Relaxed point defects in Li3PS4 (Pmn21)

Each is one defect in a periodic cell, named by the atoms that it adds and removes. Nearby atoms may have rearranged, and its site needn't be the most stable one. Unless it was free, the lattice is the bulk crystal's, which may come from another functional.

Li in place of one S atom (Li25P8S31, charge -3), loosely relaxed in r2SCAN:
64
Lattice="7.7342 6.5775 -6.1868 7.7342 -6.5775 -6.1868 -7.7342 6.5775 -6.1868" pbc="T T T"
P 7.764 5.475 -15.431
Li 3.953 5.996 -15.407
S 9.407 4.425 -14.775
S 6.025 4.636 -14.714
S 4.063 8.3 -14.688
Li 2.376 3.237 -12.798
P 3.944 7.663 -12.68
Li 7.793 0.714 -12.456
P 11.384 1.106 -12.52
Li 2.007 10.982 -12.362
Li 9.743 4.5 -12.331
Li 5.685 4.183 -12.161
P 3.936 1.163 -12.07
S 9.715 2.072 -11.834
S 2.159 8.6 -11.848
S 5.872 1.811 -11.67
S 0.373 3.075 -11.589
S 3.627 4.483 -11.254
S 7.687 5.327 -11.323
S 0.013 11.939 -11.307
Li 1.469 5.115 -11.171
Li 2.181 2.807 -10.03
Li -1.377 2.435 -9.675
Li 9.674 2.141 -9.386
P -0.1 5.682 -9.398
Li 1.797 8.701 -9.45
P 7.778 -1.237 -9.318
Li 3.894 -0.979 -9.259
Li 5.886 2.136 -9.345
P 7.771 5.416 -9.28
Li -3.878 5.882 -9.247
Li -2.049 8.85 -9.157
Li 3.76 5.322 -9.14
S -1.828 4.676 -8.792
S 9.539 -2.062 -8.701
S 7.781 0.721 -8.682
S 9.513 4.53 -8.681
S 0.211 0.799 -8.631
S -0.129 7.599 -8.597
S 6.134 -2.157 -8.531
S 6.205 4.397 -8.464
S 1.426 4.605 -8.411
S 3.681 7.662 -8.386
S 3.879 1.307 -8.292
S -4 8.026 -8.022
Li -2.014 4.387 -6.373
P 3.899 1.175 -6.265
Li 7.705 1.321 -6.336
Li 7.46 -5.579 -6.156
Li -0.139 0.964 -6.2
Li 6.189 -2.281 -6.095
Li 1.929 4.354 -6.111
Li 5.729 4.571 -6.079
S 5.319 -4.519 -5.732
S 4.049 -0.757 -5.617
S -2.195 2.143 -5.551
S 2.183 2.006 -5.518
S 5.527 2.186 -5.49
S -3.817 5.672 -5.512
S 3.731 5.787 -5.543
S -0.039 5.167 -5.159
Li -2.022 2.048 -3.144
Li 1.842 2.124 -3.114
S -0.042 0.771 -2.432

Li in place of one P atom (Li25P7S32, charge -4), loosely relaxed in r2SCAN:
64
Lattice="7.7342 6.5775 -6.1868 7.7342 -6.5775 -6.1868 -7.7342 6.5775 -6.1868" pbc="T T T"
S 7.733 5.595 -17.622
P 7.734 5.569 -15.581
Li 3.852 5.593 -15.435
S 6.07 4.595 -14.866
S 9.396 4.594 -14.865
S 3.856 7.732 -14.484
Li 7.733 0.807 -12.904
Li 1.888 4.537 -12.631
Li 2.004 11.132 -12.484
P 3.994 1.234 -12.419
P 11.474 1.235 -12.414
Li 5.732 4.465 -12.38
Li 9.737 4.469 -12.379
P 3.851 7.733 -12.441
Li 0.001 1.85 -11.839
S 5.766 2.069 -11.798
S 9.7 2.071 -11.801
S 3.771 5.801 -11.77
S 2.217 8.74 -11.779
S 2.451 2.357 -11.737
S 3.832 -0.649 -11.647
S 11.635 -0.648 -11.648
S 0.002 4.352 -11.418
S 7.733 5.395 -11.415
Li 0.005 6.741 -11.196
P 7.735 -1.218 -9.466
P 7.736 5.415 -9.353
Li 5.875 2.042 -9.32
Li 9.592 2.042 -9.323
Li -2.021 2.377 -9.314
Li 2.02 2.38 -9.314
Li -3.719 5.627 -9.264
Li 3.723 5.629 -9.261
Li -1.798 8.774 -9.317
Li 1.797 8.773 -9.314
Li 3.881 -0.986 -9.247
Li 0 5.037 -9.034
S -0.001 7.487 -9.015
S 6.046 -2.222 -8.826
S 9.423 -2.224 -8.826
S -0.001 0.931 -8.759
S 6.04 4.459 -8.736
S 9.43 4.456 -8.733
S 7.734 0.613 -8.598
S 3.877 1.153 -8.294
S -2.146 4.363 -8.324
S 2.15 4.365 -8.322
S -3.792 7.877 -8.281
S 3.793 7.88 -8.278
Li 5.85 -2.04 -6.444
Li -0.004 1.047 -6.304
P 3.883 1.16 -6.252
Li 5.727 4.556 -6.301
Li -2.115 4.389 -6.113
Li 2.114 4.387 -6.112
S 5.285 -4.219 -5.551
S 3.965 -0.775 -5.587
S 5.52 2.167 -5.595
S -2.178 1.995 -5.495
S 2.172 1.992 -5.498
S 0 5.289 -5.306
Li -1.908 1.977 -3.088
Li 1.907 1.975 -3.09
S -0.001 0.724 -2.395

Li in place of one P atom (Li25P7S32, charge -3, atomic moments summing to 0.6 μB), relaxed in r2SCAN:
64
Lattice="7.7342 6.5775 -6.1868 7.7342 -6.5775 -6.1868 -7.7342 6.5775 -6.1868" pbc="T T T"
S 7.732 5.624 -17.617
P 7.733 5.557 -15.578
Li 3.858 5.633 -15.428
S 6.071 4.571 -14.881
S 9.393 4.567 -14.882
S 3.863 7.808 -14.486
Li 7.734 0.873 -12.808
Li 1.892 4.541 -12.616
P 3.985 1.226 -12.43
P 11.483 1.228 -12.43
Li 5.733 4.47 -12.398
Li 9.737 4.473 -12.399
P 3.849 7.763 -12.441
Li 1.964 11.129 -12.449
Li 0 1.798 -11.904
S 5.742 2.081 -11.797
S 9.725 2.084 -11.799
S 2.431 2.341 -11.761
S 3.784 5.825 -11.787
S 2.196 8.729 -11.761
S 3.824 -0.659 -11.661
S 11.643 -0.654 -11.657
S 0 4.336 -11.391
S 7.735 5.384 -11.413
Li 0.003 6.747 -11.199
P 7.735 -1.216 -9.441
Li -1.967 2.348 -9.369
Li 1.974 2.346 -9.366
P 7.734 5.403 -9.354
Li 5.903 2.034 -9.325
Li 9.564 2.035 -9.328
Li -3.855 5.608 -9.275
Li 3.856 5.61 -9.275
Li -1.795 8.716 -9.29
Li 1.787 8.711 -9.286
Li 3.874 -0.953 -9.243
Li 0.012 4.93 -9.064
S -0.008 7.366 -8.932
S 6.04 -2.211 -8.819
S 9.429 -2.211 -8.817
S 0 0.913 -8.724
S 6.052 4.441 -8.714
S 9.416 4.439 -8.712
S 7.735 0.613 -8.571
S -2.158 4.385 -8.37
S 2.171 4.378 -8.366
S 3.873 1.219 -8.3
S -3.799 7.851 -8.292
S 3.796 7.854 -8.293
Li 5.842 -2.034 -6.431
Li -0.001 1.031 -6.265
P 3.883 1.183 -6.255
Li 5.763 4.552 -6.266
Li -2.088 4.456 -6.106
Li 2.092 4.451 -6.105
S 5.303 -4.234 -5.574
S 3.951 -0.755 -5.596
S 5.535 2.153 -5.576
S 2.181 2.048 -5.513
S -2.184 2.053 -5.514
S 0.002 5.332 -5.29
Li -1.904 1.992 -3.1
Li 1.904 1.993 -3.101
S 0.001 0.714 -2.41

P in place of one Li atom (Li23P9S32, charge +4), loosely relaxed in r2SCAN:
64
Lattice="7.7342 6.5775 -6.1868 7.7342 -6.5775 -6.1868 -7.7342 6.5775 -6.1868" pbc="T T T"
P 7.989 5.367 -15.674
S 9.596 4.472 -14.901
S 6.249 4.798 -14.876
S 3.833 7.78 -14.451
Li 2.132 10.969 -12.525
P 11.545 1.178 -12.428
Li 9.616 4.374 -12.419
Li 1.962 4.625 -12.383
Li 5.742 4.603 -12.426
P 3.805 7.741 -12.415
P 4.081 1.133 -12.334
Li 7.804 0.804 -12.179
S 5.667 2.201 -11.757
S 2.103 8.677 -11.771
S 9.844 2.074 -11.748
S 3.848 5.826 -11.683
S 2.188 2.136 -11.453
S 0.225 11.999 -11.483
S -0.128 5.23 -11.431
S 7.72 5.308 -11.377
Li -1.995 2.017 -9.361
P 1.948 2.102 -9.351
Li 5.96 2.155 -9.39
P -0.241 5.252 -9.442
Li 1.911 8.588 -9.387
P 7.692 -1.263 -9.289
Li 4.032 -0.997 -9.28
Li 11.388 -0.921 -9.332
Li 9.585 2.07 -9.297
P 7.794 5.361 -9.335
Li 4.278 5.703 -9.28
Li -1.779 8.779 -9.081
S 7.659 0.681 -8.666
S 0.289 0.971 -8.744
S 1.656 4.075 -8.708
S -1.848 4.346 -8.701
S 9.512 4.457 -8.719
S 6.02 -2.209 -8.612
S 9.377 -2.169 -8.557
S 6.177 4.371 -8.566
S 3.697 1.455 -8.459
S 0.156 6.991 -8.545
S 3.83 7.811 -8.278
S -3.949 7.991 -8.116
Li 7.394 -5.588 -6.303
Li 5.608 -2.13 -6.27
Li -1.936 4.405 -6.258
Li 7.762 0.914 -6.245
Li 5.847 4.589 -6.185
Li 2.045 4.556 -6.122
P 3.726 1.275 -6.015
Li -0.137 1.014 -5.844
S 3.735 -0.672 -5.657
S 5.448 2.171 -5.583
S 3.917 5.828 -5.568
S 5.444 -4.394 -5.532
S -2.283 2.156 -5.533
S 2.068 2.232 -5.497
S -3.75 5.835 -5.515
S -0.003 5.175 -5.142
Li 3.76 -0.845 -3.097
Li -1.944 2.073 -3.137
Li 1.752 2.138 -3.058
S -0.033 0.723 -2.501

P in place of one Li atom (Li23P9S32, charge +3, atomic moments summing to 0.6 μB), loosely relaxed in r2SCAN:
64
Lattice="7.7342 6.5775 -6.1868 7.7342 -6.5775 -6.1868 -7.7342 6.5775 -6.1868" pbc="T T T"
P 7.968 5.391 -15.664
S 9.588 4.493 -14.896
S 6.24 4.773 -14.857
S 3.833 7.777 -14.478
P 11.535 1.15 -12.462
Li 2.103 10.996 -12.488
P 3.908 1.225 -12.371
Li 9.711 4.445 -12.399
Li 5.765 4.603 -12.433
Li 1.964 4.666 -12.412
P 3.831 7.752 -12.437
Li 7.713 0.889 -12.148
S 9.856 2.097 -11.788
S 2.038 2.2 -11.772
S 2.134 8.684 -11.777
S 3.856 -0.648 -11.656
S 5.492 2.266 -11.687
S 3.874 5.839 -11.709
S 0.155 11.94 -11.482
S -0.127 5.232 -11.438
S 7.746 5.289 -11.378
P 1.992 2.032 -9.461
Li 11.424 -0.95 -9.355
Li -1.991 2.025 -9.379
P -0.183 5.212 -9.44
Li 1.914 8.617 -9.383
P 7.683 -1.232 -9.305
Li 5.856 2.119 -9.315
Li 9.588 2.079 -9.332
P 7.793 5.352 -9.335
Li 4.243 5.665 -9.298
Li 4.013 -0.898 -9.22
Li -1.734 8.735 -9.114
S 0.263 0.961 -8.816
S 1.687 4.024 -8.794
S 7.663 0.713 -8.684
S -1.791 4.321 -8.661
S 9.499 4.445 -8.687
S 6.003 -2.176 -8.629
S 9.363 -2.141 -8.581
S 6.167 4.376 -8.57
S 0.217 6.949 -8.529
S 3.842 7.793 -8.314
S 3.763 1.396 -8.197
S -3.881 7.951 -8.201
Li 7.452 -5.634 -6.319
Li 5.612 -2.162 -6.261
Li 7.727 0.947 -6.23
Li -2.032 4.493 -6.191
Li 1.978 4.474 -6.204
Li 5.789 4.513 -6.163
P 3.828 1.245 -5.999
Li -0.025 1.035 -5.785
S 5.456 -4.458 -5.561
S -2.246 2.164 -5.577
S 3.842 5.797 -5.609
S 3.826 -0.702 -5.501
S 2.175 2.214 -5.389
S 5.554 2.151 -5.442
S -0.029 5.227 -5.16
Li -1.939 2.096 -3.163
Li 3.803 -0.887 -3.041
Li 1.811 2.127 -3.006
S -0.031 0.723 -2.527

One interstitial Li atom (Li61P20S80, charge +1), relaxed in r2SCAN:
161
Lattice="15.4684 0 0 7.7342 -6.5775 -12.3735 7.7342 13.1551 -6.1868" pbc="T T T"
S 19.325 5.859 -17.922
S 27.114 5.885 -17.903
S 15.474 5.326 -17.57
S 23.185 5.342 -17.545
Li 25.079 2.098 -15.588
Li 13.582 2.079 -15.525
Li 17.352 2.077 -15.509
Li 21.317 2.086 -15.49
P 15.461 5.381 -15.528
P 23.2 5.39 -15.5
Li 19.336 5.588 -15.472
Li 27.067 5.637 -15.434
S 23.22 0.736 -14.873
S 13.783 4.427 -14.854
S 17.143 4.429 -14.851
S 24.883 4.421 -14.85
S 15.46 7.313 -14.859
S 15.463 0.751 -14.835
S 21.522 4.433 -14.818
S 23.198 7.313 -14.819
S 11.589 1.277 -14.489
S 19.333 1.26 -14.455
S 27.068 7.853 -14.458
S 19.315 7.803 -14.449
Li 17.436 4.425 -12.46
Li 23.204 -5.601 -12.361
P 11.594 -5.368 -12.416
P 19.355 -5.346 -12.409
Li 9.73 -2.071 -12.419
Li 13.487 -2.078 -12.411
Li 17.456 -2.075 -12.4
Li 21.239 -2.06 -12.409
Li 15.462 0.956 -12.361
Li 23.216 0.964 -12.378
P 11.599 1.216 -12.44
P 19.34 1.191 -12.412
Li 13.496 4.514 -12.447
Li 21.211 4.477 -12.398
Li 25.2 4.504 -12.426
Li 23.235 7.514 -12.354
Li 15.375 7.65 -12.434
P 11.59 7.794 -12.416
P 19.345 7.795 -12.416
Li 15.465 -5.58 -12.344
S 11.612 -0.709 -11.756
S 9.922 2.164 -11.756
S 13.284 2.169 -11.768
S 21.04 8.713 -11.761
S 9.914 -4.414 -11.746
S 13.269 -4.418 -11.727
S 17.669 -4.413 -11.726
S 21.034 -4.395 -11.736
S 19.343 -0.731 -11.728
S 17.657 2.134 -11.722
S 21.017 2.149 -11.738
S 11.622 5.862 -11.747
S 19.298 5.853 -11.676
S 25.377 8.728 -11.729
S 13.256 8.774 -11.732
S 17.685 8.716 -11.646
S 15.469 -1.252 -11.368
S 23.225 -1.25 -11.354
S 23.203 5.299 -11.352
S 15.487 5.406 -11.345
Li 17.45 6.75 -10.287
Li 13.569 2.009 -9.357
Li 9.609 -4.488 -9.34
Li 13.576 -4.497 -9.31
Li 17.343 -4.486 -9.312
Li 21.312 -4.474 -9.329
P 7.754 -1.201 -9.309
P 15.468 -1.197 -9.323
Li 11.599 -0.971 -9.271
Li 21.349 2.009 -9.333
Li 9.631 2.08 -9.331
Li 17.354 2.062 -9.307
P 15.392 5.344 -9.287
P 23.263 5.357 -9.308
Li 11.59 5.65 -9.283
Li 9.605 8.654 -9.306
Li 13.553 8.721 -9.33
Li 21.33 8.675 -9.343
Li 19.338 -0.963 -9.249
Li 19.661 5.487 -9.183
S 13.787 -2.149 -8.651
S 9.493 4.436 -8.652
S 17.14 4.474 -8.678
S 9.424 10.999 -8.652
S 21.531 11.002 -8.657
S 9.426 -2.164 -8.623
S 6.068 -2.142 -8.636
S 17.147 -2.146 -8.643
S 7.767 0.723 -8.623
S 15.466 0.731 -8.642
S 21.656 4.318 -8.571
S 13.741 4.377 -8.649
S 15.408 7.292 -8.632
S 23.19 7.284 -8.637
S 13.836 11.03 -8.611
S 17.209 11.186 -8.611
S 19.325 7.746 -8.351
S 11.598 1.243 -8.275
S 19.345 1.267 -8.273
S 11.604 7.845 -8.271
Li 17.235 8.861 -8.285
P 19.342 7.729 -6.286
Li 9.714 -2.069 -6.19
Li 13.497 -2.069 -6.236
Li 17.46 -2.081 -6.225
Li 5.759 -2.035 -6.225
Li 7.747 0.989 -6.154
Li 15.469 0.951 -6.169
P 11.611 1.192 -6.23
P 19.335 1.203 -6.226
Li 5.779 4.485 -6.167
Li 9.736 4.494 -6.217
Li 13.459 4.473 -6.195
Li 17.451 4.469 -6.225
Li 7.754 7.539 -6.163
P 11.595 7.787 -6.224
Li 9.725 11.083 -6.239
Li 13.472 11.1 -6.206
Li 21.223 11.098 -6.249
Li 17.473 11.203 -6.174
Li 15.35 7.488 -6.089
S 17.623 8.724 -5.713
S 13.295 2.139 -5.556
S 17.647 2.147 -5.559
S 19.326 5.834 -5.555
S 9.916 8.74 -5.554
S 20.985 8.72 -5.605
S 11.614 -0.734 -5.55
S 19.332 -0.723 -5.547
S 5.543 2.151 -5.541
S 9.941 2.154 -5.544
S 11.608 5.863 -5.543
S 13.266 8.753 -5.541
S 15.478 -1.26 -5.186
S 7.74 -1.224 -5.158
S 7.753 5.335 -5.176
S 15.469 5.281 -5.192
P 15.482 -1.201 -3.142
P 7.744 -1.12 -3.116
Li 3.882 -0.96 -3.066
Li 11.675 -0.894 -3.09
Li 5.825 2.116 -3.13
Li 9.624 2.107 -3.123
Li 13.602 2.092 -3.134
Li 17.351 2.077 -3.134
P 7.74 5.398 -3.131
P 15.476 5.374 -3.143
Li 11.601 5.618 -3.064
Li 3.874 5.619 -3.045
S 15.472 0.724 -2.463
S 7.711 0.806 -2.45
S 6.057 4.448 -2.458
S 13.793 4.437 -2.461
S 17.158 4.429 -2.471
S 9.413 4.446 -2.446
S 3.865 1.258 -2.086
S 11.613 1.299 -2.078

One Li vacancy (Li59P20S80, charge -1), relaxed in r2SCAN:
159
Lattice="15.4684 0 0 7.7342 -6.5775 -12.3735 7.7342 13.1551 -6.1868" pbc="T T T"
S 19.377 5.863 -17.93
S 27.029 5.864 -17.931
S 23.203 5.3 -17.54
S 15.469 5.478 -17.505
Li 13.584 2.115 -15.516
Li 17.353 2.115 -15.516
Li 21.315 2.09 -15.505
Li 25.09 2.09 -15.504
P 15.468 5.39 -15.505
P 23.203 5.377 -15.496
Li 19.311 5.618 -15.465
Li 27.093 5.619 -15.465
S 23.203 0.745 -14.835
S 15.468 0.762 -14.833
S 13.785 4.425 -14.815
S 17.151 4.424 -14.815
S 21.519 4.429 -14.822
S 24.887 4.428 -14.821
S 23.203 7.304 -14.82
S 15.469 7.283 -14.712
S 11.608 1.268 -14.454
S 19.329 1.268 -14.454
S 19.323 7.842 -14.459
S 27.081 7.843 -14.459
Li 15.468 -5.646 -12.366
P 11.656 -5.346 -12.402
P 19.282 -5.345 -12.403
Li 9.71 -2.114 -12.409
Li 13.499 -2.09 -12.399
Li 17.437 -2.089 -12.397
Li 21.227 -2.113 -12.41
Li 15.468 0.998 -12.357
Li 23.203 0.978 -12.359
P 11.603 1.2 -12.409
P 19.334 1.2 -12.409
Li 13.484 4.506 -12.419
Li 17.452 4.506 -12.419
Li 21.211 4.502 -12.407
Li 25.194 4.502 -12.406
Li 23.202 7.545 -12.351
P 11.601 7.78 -12.415
P 19.334 7.78 -12.415
Li 15.467 7.535 -12.293
S 13.378 -4.431 -11.75
S 17.56 -4.431 -11.751
S 10.015 -4.407 -11.735
S 20.921 -4.406 -11.734
S 11.599 -0.73 -11.741
S 19.339 -0.73 -11.742
S 9.924 2.155 -11.732
S 13.275 2.16 -11.723
S 17.662 2.16 -11.723
S 21.014 2.155 -11.732
S 11.603 5.853 -11.727
S 19.334 5.853 -11.727
S 13.272 8.737 -11.719
S 17.664 8.736 -11.719
S 21.018 8.728 -11.742
S 25.386 8.727 -11.741
S 15.468 -1.205 -11.353
S 23.203 -1.225 -11.369
S 23.202 5.322 -11.363
S 15.468 5.305 -11.335
Li 9.566 -4.547 -9.363
Li 21.371 -4.547 -9.363
Li 13.586 -4.494 -9.331
Li 17.35 -4.493 -9.332
P 7.735 -1.198 -9.324
P 15.468 -1.173 -9.308
Li 11.592 -0.969 -9.262
Li 19.344 -0.97 -9.262
Li 9.616 2.076 -9.309
Li 13.584 2.082 -9.301
Li 17.352 2.083 -9.3
Li 21.32 2.076 -9.309
P 15.469 5.373 -9.292
P 23.203 5.385 -9.318
Li 11.603 5.614 -9.253
Li 19.333 5.615 -9.253
Li 9.616 8.672 -9.32
Li 13.58 8.659 -9.304
Li 17.356 8.659 -9.304
Li 21.321 8.672 -9.32
S 6.058 -2.164 -8.656
S 9.411 -2.165 -8.656
S 9.41 10.99 -8.657
S 21.527 10.99 -8.658
S 13.79 -2.138 -8.642
S 17.146 -2.138 -8.642
S 7.734 0.73 -8.634
S 15.468 0.748 -8.608
S 9.412 4.429 -8.639
S 13.786 4.426 -8.612
S 17.151 4.426 -8.611
S 21.525 4.429 -8.64
S 15.468 7.306 -8.627
S 23.203 7.31 -8.639
S 13.789 11.004 -8.65
S 17.149 11.004 -8.649
S 11.6 1.254 -8.259
S 19.337 1.253 -8.259
S 11.595 7.829 -8.27
S 19.341 7.829 -8.271
Li 5.75 -2.084 -6.238
Li 9.719 -2.084 -6.238
Li 13.479 -2.072 -6.214
Li 17.458 -2.072 -6.213
Li 7.735 0.957 -6.163
P 11.596 1.203 -6.211
P 19.341 1.203 -6.211
Li 5.755 4.514 -6.217
Li 9.713 4.514 -6.216
Li 13.471 4.497 -6.186
Li 17.465 4.498 -6.185
Li 15.468 7.55 -6.153
Li 7.734 7.596 -6.159
P 11.588 7.798 -6.224
P 19.349 7.799 -6.224
Li 13.483 11.08 -6.228
Li 17.454 11.08 -6.227
Li 9.667 11.21 -6.225
Li 21.27 11.21 -6.226
Li 15.469 0.954 -6.111
S 5.562 2.162 -5.558
S 9.908 2.162 -5.557
S 13.281 8.733 -5.554
S 17.656 8.733 -5.554
S 9.925 8.788 -5.562
S 21.012 8.788 -5.562
S 11.588 -0.723 -5.535
S 19.35 -0.724 -5.535
S 13.265 2.151 -5.508
S 17.673 2.151 -5.508
S 11.59 5.872 -5.535
S 19.348 5.873 -5.536
S 7.735 -1.261 -5.19
S 15.468 -1.277 -5.198
S 15.468 5.333 -5.183
S 7.734 5.366 -5.183
P 7.735 -1.201 -3.143
P 15.469 -1.177 -3.142
Li 5.865 2.098 -3.132
Li 9.602 2.099 -3.132
P 7.734 5.412 -3.136
P 15.468 5.391 -3.134
Li 3.862 5.626 -3.061
Li 11.604 5.627 -3.06
Li 3.844 -0.951 -3.041
Li 11.625 -0.951 -3.042
Li 13.604 2.036 -3.042
Li 17.333 2.037 -3.043
S 7.734 0.724 -2.469
S 13.785 4.44 -2.471
S 17.151 4.44 -2.47
S 6.057 4.453 -2.464
S 9.409 4.453 -2.463
S 15.469 0.689 -2.406
S 3.913 1.272 -2.086
S 11.555 1.271 -2.087
